Relaxed surfaces of Sn4I6Br3Cl4Ga (P-3)

Miller indices refer to the conventional cell with roughly a = 7.5 Å, c = 27.7 Å. A slab's termination, or an adsorbate's site, needn't be the most stable one. Unless it was free, the lattice is the bulk crystal's, which may come from another functional.

A (0001) slab (6 Br, 8 Cl, 2 Ga, 12 I and 8 Sn atoms), relaxed in r2SCAN+rVV10 with the first 21 atoms held:
36
Lattice="7.4542 0 0 -3.7271 6.4555 0 0 0 39.2648" pbc="T T F"
Ga 0 4.304 12.915
Cl 0.883 2.393 13.268
Cl -2.096 4.495 13.268
Cl 1.214 6.024 13.268
Cl 2.514 0.432 16.006
Cl 5.824 1.961 16.006
Cl 2.844 4.063 16.006
Ga 3.727 2.152 16.359
I 0 0 18.638
I 0 4.304 18.59
Cl 3.727 2.152 18.815
Sn 1.205 2.153 20.487
Sn -2.465 4.335 20.487
Sn 1.26 6.423 20.487
Br -1.074 2.138 22.134
Br 2.412 4.457 22.134
Br -1.339 6.316 22.134
I 4.979 0.047 25.311
I 1.278 2.12 25.311
I 4.924 4.288 25.311
Sn 0 4.304 26.186
Br 5.095 0.201 7.006
Br 1.354 1.943 7.006
Br 4.732 4.311 7.006
Sn 2.48 0.007 8.688
Sn 6.208 2.145 8.688
Sn 2.493 4.304 8.688
I 0 0 10.546
Cl 0 4.304 10.454
I 3.727 2.152 10.586
I 3.727 2.152 28.663
I 0 4.304 28.86
Sn 3.727 2.152 31.332
I -1.199 2.135 32.246
I 2.478 4.35 32.246
I -1.279 6.427 32.246

A (0001) slab (6 Br, 8 Cl, 2 Ga, 12 I and 8 Sn atoms), relaxed in r2SCAN+rVV10:
36
Lattice="7.4542 0 0 -3.7271 6.4555 0 0 0 39.7047" pbc="T T F"
Cl 2.663 0.338 6.852
Cl 5.831 2.137 6.852
Cl 2.688 3.981 6.852
Ga 3.727 2.152 7.228
I 0 4.304 9.549
I 0 0 9.551
Cl 3.727 2.152 9.675
Sn 1.224 2.151 11.434
Sn -2.476 4.32 11.434
Sn 1.253 6.44 11.434
Br -1.031 2.147 13.11
Br 2.383 4.489 13.11
Br -1.352 6.275 13.11
I 4.96 0.072 16.382
I 1.31 2.124 16.382
I 4.912 4.259 16.382
Sn 0 4.304 17.271
I 3.727 2.152 19.763
I 0 4.304 19.941
Sn 3.727 2.152 22.434
I -1.185 2.196 23.322
I 2.418 4.331 23.322
I -1.233 6.384 23.322
Br 5.079 0.181 26.595
Br 1.344 1.966 26.595
Br 4.758 4.308 26.595
Sn 2.475 0.015 28.271
Sn 6.204 2.135 28.271
Sn 2.503 4.305 28.271
Cl 0 4.304 30.029
I 0 0 30.154
I 3.727 2.152 30.156
Ga 0 4.304 32.477
Cl 1.039 2.475 32.852
Cl -2.103 4.319 32.852
Cl 1.065 6.118 32.852

A (11-21) slab (18 Br, 24 Cl, 6 Ga, 36 I and 24 Sn atoms), relaxed in r2SCAN+rVV10 with the first 42 atoms held:
108
Lattice="12.9111 0 0 -6.4555 28.4076 0 0 0 25.4674" pbc="T T F"
Br 2.138 22.228 10.686
Cl 4.495 13.305 10.835
I 2.152 0.367 10.902
I 10.759 0.611 10.87
Cl 1.961 16.08 10.938
Br 4.318 7.157 11.087
Sn 4.304 26.387 11.218
Br 0.139 7.192 11.35
Br 8.454 7.189 11.326
Cl 6.887 16.135 11.351
Cl -2.393 16.178 11.679
I 0 18.904 12.209
I 4.304 18.856 12.215
Cl -4.304 19.08 12.185
Sn 2.12 8.972 12.25
Sn 6.488 8.972 12.252
Sn 10.758 8.979 12.306
Ga 8.607 16.644 12.508
I -2.167 25.676 12.52
I 2.12 25.687 12.601
I 6.503 25.683 12.574
I 2.167 4.199 12.948
I 6.408 4.191 12.893
I 10.791 4.188 12.867
Ga 4.304 13.23 12.96
Sn -2.12 20.903 13.217
Sn 2.153 20.895 13.161
Sn 6.423 20.903 13.215
Cl 4.304 10.795 13.282
I 0 10.971 13.259
I 8.607 11.018 13.252
Cl 2.393 13.696 13.789
Cl 6.024 13.74 14.116
Br -0.139 22.683 14.118
Br 4.457 22.686 14.142
Sn 8.607 3.488 14.249
Br -4.318 22.717 14.381
Cl -1.961 13.794 14.53
I 8.607 0.856 14.597
I 4.304 1.1 14.565
Cl 8.416 16.569 14.632
Br 10.773 7.646 14.782
Cl 8.977 9.941 6.178
Cl -0.397 9.954 6.221
Cl -2.189 13.075 6.731
Ga -2.182 10.986 7.02
Br 6.418 6.639 7.704
Br 2.117 6.685 7.671
Cl 0.46 15.617 7.698
Br 10.719 6.405 7.868
Cl 4.082 15.579 8.016
Sn -2.935 27.527 8.253
Sn -0.02 8.194 8.503
Sn 8.556 8.205 8.5
Cl 2.261 18.548 8.508
I 6.55 18.463 8.475
Sn 4.312 8.392 8.574
I -2.216 18.354 8.588
I -4.462 25.266 8.734
Ga 2.194 16.217 8.804
I 4.116 25.241 8.791
I 7.267 0.728 8.929
I 8.411 3.258 8.862
I -0.506 26.255 9.03
I 4.434 3.628 9.172
I -0.073 3.68 9.198
Cl -2.203 10.464 9.219
Sn -0.048 20.287 9.479
Sn 4.384 20.291 9.497
I 6.54 10.49 9.587
Sn -4.269 20.185 9.564
I 2.052 10.507 9.681
Br -1.806 22.206 10.38
Sn 2.184 3.093 10.5
Br 6.235 22.161 10.498
Br 6.676 7.714 14.97
Sn -2.184 26.782 14.967
Br 1.806 7.668 15.088
I -2.052 19.368 15.786
Sn 4.269 9.689 15.903
I 6.372 19.385 15.88
Sn 0.048 9.588 15.988
Sn 8.527 9.584 15.97
Cl 2.203 19.411 16.248
I -4.434 26.246 16.295
I 0.073 26.195 16.27
I 0.506 3.619 16.437
I 12.1 0.739 16.538
I 4.5 26.617 16.605
I 4.462 4.609 16.733
I 8.796 4.634 16.676
Ga -2.194 13.658 16.664
I 2.216 11.521 16.879
Sn -4.312 21.483 16.893
Cl -2.261 11.327 16.96
I 6.361 11.412 16.993
Sn 0.02 21.681 16.964
Sn 4.355 21.669 16.967
Sn 2.935 2.348 17.215
Cl 8.829 14.295 17.451
Br 2.192 23.469 17.6
Cl -0.46 14.258 17.769
Br -2.117 23.189 17.797
Br 6.493 23.236 17.764
Ga 2.182 18.889 18.447
Cl 2.189 16.8 18.736
Cl 0.397 19.921 19.246
Cl 3.934 19.934 19.289

A (10-10) slab (12 Br, 16 Cl, 4 Ga, 24 I and 16 Sn atoms), relaxed in r2SCAN+rVV10 with the first 34 atoms held:
72
Lattice="7.4542 0 0 0 28.1621 0 0 0 27.2854" pbc="T T F"
Sn 3.727 2.532 11.491
I 6.257 3.407 11.476
Sn 6.192 8.23 11.522
I 3.727 10.128 11.491
Ga 3.727 15.803 11.491
Cl 3.727 18.26 11.491
Sn 1.205 19.932 11.49
Br 6.381 21.578 11.505
I 1.278 24.755 11.523
I 3.727 28.039 11.491
Br 1.315 6.584 11.644
Cl 5.824 15.45 11.682
Cl 2.514 15.45 13.211
Br 5.066 6.584 13.503
Sn 2.467 8.23 13.61
I 0 10.08 13.643
I 0 18.082 13.643
I 4.979 24.755 13.596
I 2.475 3.407 13.69
Sn 4.987 19.932 13.675
Br 2.388 21.578 13.782
Cl 4.941 12.712 14.074
Cl 1.631 12.712 15.604
Br 6.139 21.578 15.641
I 3.727 0.124 15.795
I 6.176 3.407 15.763
Br 1.074 6.584 15.781
Sn 6.249 8.23 15.796
Cl 3.727 9.903 15.795
Ga 3.727 12.359 15.795
I 3.727 18.034 15.795
Sn 1.262 19.932 15.763
I 1.197 24.755 15.81
Sn 3.727 25.63 15.795
I 3.831 18.113 6.977
Sn 1.133 19.677 7.043
I 1.217 24.897 7.09
Br 6.226 21.461 7.22
Cl 7.367 13.357 7.758
Cl 2.64 11.083 8.18
Br 2.239 21.432 8.777
Sn 4.92 19.916 9.021
Br 4.712 7.13 9.056
Ga 0.779 11.988 9.132
I 0.029 17.99 9.242
I 2.479 3.459 9.297
Sn 2.44 8.522 9.332
Cl 6.991 10.105 9.278
Sn 7.421 25.644 9.342
I 7.408 0.154 9.393
I 4.896 24.717 9.359
Cl 2.89 15.364 9.576
Cl 1.108 12.64 11.142
Cl 6.346 15.522 16.143
Cl 4.564 12.798 17.709
Sn 0.034 2.518 17.943
I 2.558 3.445 17.926
I 0.047 28.008 17.892
I 7.425 10.172 18.043
Cl 0.464 18.057 18.007
Sn 5.014 19.64 17.953
I 4.975 24.703 17.989
Ga 6.675 16.174 18.154
Br 2.743 21.033 18.229
Sn 2.534 8.246 18.265
Br 5.215 6.731 18.508
Cl 4.814 17.079 19.105
Cl 0.087 14.805 19.528
Br 1.228 6.701 20.066
I 6.237 3.265 20.195
Sn 6.322 8.485 20.243
I 3.623 10.049 20.308

A (0001) slab (12 Br, 16 Cl, 4 Ga, 24 I and 16 Sn atoms), relaxed in r2SCAN+rVV10 with the first 38 atoms held:
72
Lattice="7.4542 0 0 -3.7271 6.4555 0 0 0 67.8667" pbc="T T F"
I 3.727 2.152 19.729
I 0 4.304 19.976
Sn 3.727 2.152 22.384
I -1.197 2.167 23.259
I 2.449 4.336 23.259
I -1.252 6.408 23.259
Br 5.066 0.139 26.437
Br 1.315 1.999 26.437
Br 4.801 4.318 26.437
Sn 2.467 0.033 28.083
Sn 6.192 2.12 28.083
Sn 2.522 4.303 28.083
Cl 0 4.304 29.755
I 0 0 29.932
I 3.727 2.152 29.98
Ga 0 4.304 32.212
Cl 0.883 2.393 32.565
Cl -2.096 4.495 32.565
Cl 1.214 6.024 32.565
Cl 2.514 0.432 35.302
Cl 5.824 1.961 35.302
Cl 2.844 4.063 35.302
Ga 3.727 2.152 35.655
I 0 0 37.935
I 0 4.304 37.887
Cl 3.727 2.152 38.112
Sn 1.205 2.153 39.784
Sn -2.465 4.335 39.784
Sn 1.26 6.423 39.784
Br -1.074 2.138 41.43
Br 2.412 4.457 41.43
Br -1.339 6.316 41.43
I 4.979 0.047 44.607
I 1.278 2.12 44.607
I 4.924 4.288 44.607
Sn 0 4.304 45.482
I 3.727 2.152 47.891
I 0 4.304 48.138
Cl 2.664 0.338 6.85
Cl 5.829 2.138 6.85
Cl 2.688 3.979 6.85
Ga 3.727 2.152 7.228
I 0 0 9.553
I 0 4.304 9.551
Cl 3.727 2.152 9.681
Sn 1.224 2.151 11.437
Sn -2.477 4.32 11.437
Sn 1.252 6.441 11.437
Br -1.032 2.148 13.113
Br 2.383 4.488 13.113
Br -1.351 6.276 13.113
I 4.969 0.062 16.402
I 1.296 2.121 16.402
I 4.916 4.272 16.402
Sn 0 4.304 17.302
Sn 3.727 2.152 50.564
I -1.189 2.183 51.464
I 2.431 4.334 51.464
I -1.242 6.394 51.464
Br 5.078 0.18 54.753
Br 1.344 1.968 54.753
Br 4.759 4.308 54.753
Sn 2.475 0.015 56.43
Sn 6.204 2.136 56.43
Sn 2.503 4.305 56.43
Cl 0 4.304 58.185
I 0 0 58.313
I 3.727 2.152 58.315
Ga 0 4.304 60.639
Cl 1.039 2.476 61.016
Cl -2.102 4.317 61.016
Cl 1.063 6.118 61.016
